Relaxed structures: F-43m ScPtSb(110) on F-43m AlSb(110)

1 cell of ScPtSb(110) on 1 of AlSb(110), with [1-10] along [1-10]; the film is strained by −2.7% and −2.7% in the plane and +2.3% along its normal. The learned potential PET-MAD placed the film on the substrate, for up to three pairs of terminations. DFT then relaxed up to 6 Å on each side of the interface, with the rest of the substrate held and the rest of the film rigid, and the same atoms of each slab alone.

The interface (11 Al, 10 Pt, 21 Sb and 10 Sc atoms), relaxed in r2SCAN+rVV10:
52
Lattice="4.3594 0 0 0 6.1652 0 0 0 60.48" pbc="T T F"
Sb 2.175 1.735 7.689
Al 4.353 0.486 8.499
Al 2.182 3.056 10.017
Sb 0.002 4.606 10.156
Al 4.359 0.02 12.315
Sb 2.181 1.57 12.27
Al 2.18 3.083 14.472
Sb 0 4.624 14.472
Al 0 0 16.652
Sb 2.18 1.541 16.652
Al 2.18 3.083 18.832
Sb 0 4.624 18.832
Al 0 0 21.011
Sb 2.18 1.541 21.011
Al 2.18 3.083 23.191
Sb 0 4.624 23.191
Al 0 0.005 25.357
Sb 2.179 1.537 25.367
Sb 4.359 4.578 27.5
Al 2.179 3.048 27.564
Al 0 6.089 29.651
Sb 2.179 1.601 29.786
Sc 0 1.592 32.041
Sb 0 4.707 31.974
Pt 2.179 3.114 32.085
Pt 0 0.076 34.292
Sb 2.18 1.628 34.312
Sc 2.18 4.674 34.269
Sc 0 1.589 36.578
Pt 2.18 3.148 36.571
Sb 0 4.72 36.571
Pt 0.001 0.064 38.859
Sb 2.18 1.641 38.859
Sc 2.179 4.671 38.859
Sc 4.359 1.588 41.152
Pt 2.181 3.147 41.152
Sb 0.001 4.724 41.153
Pt 0.001 0.064 43.445
Sb 2.18 1.641 43.446
Sc 2.179 4.671 43.445
Sc 4.359 1.588 45.738
Pt 2.181 3.147 45.738
Sb 0.001 4.724 45.739
Pt 0.001 0.064 48.032
Sb 2.18 1.641 48.032
Sc 2.179 4.671 48.032
Sc 0.001 1.604 50.327
Pt 2.179 3.155 50.317
Sb 0 4.709 50.313
Pt 0.002 0.168 52.439
Sc 2.18 4.748 52.538
Sb 2.179 1.758 52.817

The strained slab of F-43m ScPtSb(110) alone (10 Pt, 10 Sb and 10 Sc atoms), relaxed in r2SCAN+rVV10:
30
Lattice="4.3594 0 0 0 6.1652 0 0 0 34.56" pbc="T T F"
Sb 0 4.842 6.755
Sc 0 1.658 7.056
Pt 2.18 3.213 7.165
Sc 2.18 4.656 9.247
Pt 0 0.073 9.282
Sb 2.18 1.592 9.268
Sb 0 4.691 11.542
Sc 0.001 1.561 11.552
Pt 2.18 3.113 11.551
Pt 0.002 0.026 13.834
Sb 2.181 1.603 13.835
Sc 2.179 4.633 13.834
Sc 0 1.55 16.127
Pt 2.181 3.109 16.127
Sb 0.001 4.686 16.128
Pt 0.002 0.026 18.42
Sb 2.181 1.603 18.421
Sc 2.179 4.633 18.42
Sc 0 1.55 20.714
Pt 2.181 3.109 20.713
Sb 0.001 4.686 20.714
Pt 0.002 0.026 23.007
Sb 2.181 1.603 23.007
Sc 2.179 4.633 23.007
Sc 0.002 1.566 25.302
Pt 2.179 3.117 25.292
Sb 0.001 4.671 25.288
Pt 0.002 0.13 27.414
Sc 2.181 4.71 27.513
Sb 2.179 1.721 27.792
